Relaxed structures: Im-3m Na(110) on Pm-3m NbO(110)

2 cells of Na(110) on 1 of NbO(110), with [001] along [001]; the film is strained by +0.6% and +0.6% in the plane and −0.3% along its normal. The learned potential PET-MAD placed the film on the substrate, for up to three pairs of terminations. DFT then relaxed up to 6 Å on each side of the interface, with the rest of the substrate held and the rest of the film rigid, and the same atoms of each slab alone.

The interface (8 Na, 12 Nb and 12 O atoms), relaxed in r2SCAN+rVV10:
32
Lattice="4.2084 0 0 0 5.9516 0 0 0 35.84" pbc="T T F"
O 4.199 1.115 6.673
Nb 2.099 1.368 7.098
O 2.092 2.928 8.26
Nb 4.205 0.096 8.423
O 4.2 4.314 9.575
Nb 2.1 1.416 9.742
Nb 2.097 4.387 9.705
O 4.206 1.402 9.921
O 2.098 5.912 11.247
Nb 0.004 3.01 11.267
O 0 1.488 12.747
Nb 2.104 1.488 12.747
O 0 4.464 12.747
Nb 2.104 4.464 12.747
Nb 0.003 0.029 14.209
O 2.105 2.955 14.223
O 0.001 4.417 15.626
Nb 2.105 4.404 15.732
O 0 1.384 15.806
Nb 2.104 1.42 15.79
Nb 0.001 3.02 17.085
O 2.107 5.901 17.228
Nb 2.103 4.272 18.414
O 0.001 4.262 18.7
Na 2.124 1.171 19.431
Na 0.003 3.808 20.922
Na 0.017 0.816 23.088
Na 2.116 3.799 23.648
Na 2.118 0.837 26.451
Na 0.014 3.813 26.451
Na 0.014 0.841 29.398
Na 2.119 3.817 29.398

The slab of Pm-3m NbO(110) alone (12 Nb and 12 O atoms), relaxed in r2SCAN+rVV10:
24
Lattice="4.2084 0 0 0 5.9516 0 0 0 25.6" pbc="T T F"
O 4.199 1.115 6.728
Nb 2.099 1.368 7.153
O 2.092 2.928 8.315
Nb 4.205 0.096 8.478
O 4.2 4.314 9.63
Nb 2.1 1.416 9.797
Nb 2.097 4.387 9.76
O 4.206 1.402 9.976
Nb 0.004 3.01 11.321
O 2.098 5.912 11.302
O 0 1.488 12.801
Nb 2.104 1.488 12.801
O 0 4.464 12.801
Nb 2.104 4.464 12.801
Nb 0.001 0.029 14.261
O 2.107 2.949 14.279
O 0 4.44 15.698
Nb 2.104 4.383 15.794
O 0 1.358 15.897
Nb 2.104 1.425 15.851
Nb 0.001 3.024 17.12
O 2.104 5.868 17.296
Nb 2.104 4.319 18.461
O 0 4.103 18.845

The strained slab of Im-3m Na(110) alone (8 Na atoms), relaxed in r2SCAN+rVV10:
8
Lattice="4.2084 0 0 0 5.9516 0 0 0 22.4" pbc="T T F"
Na 2.152 0.759 6.848
Na 0.04 3.721 6.816
Na 0.045 0.84 9.721
Na 2.127 3.801 9.733
Na 2.124 0.834 12.637
Na 0.02 3.81 12.637
Na 0.02 0.838 15.584
Na 2.124 3.814 15.584
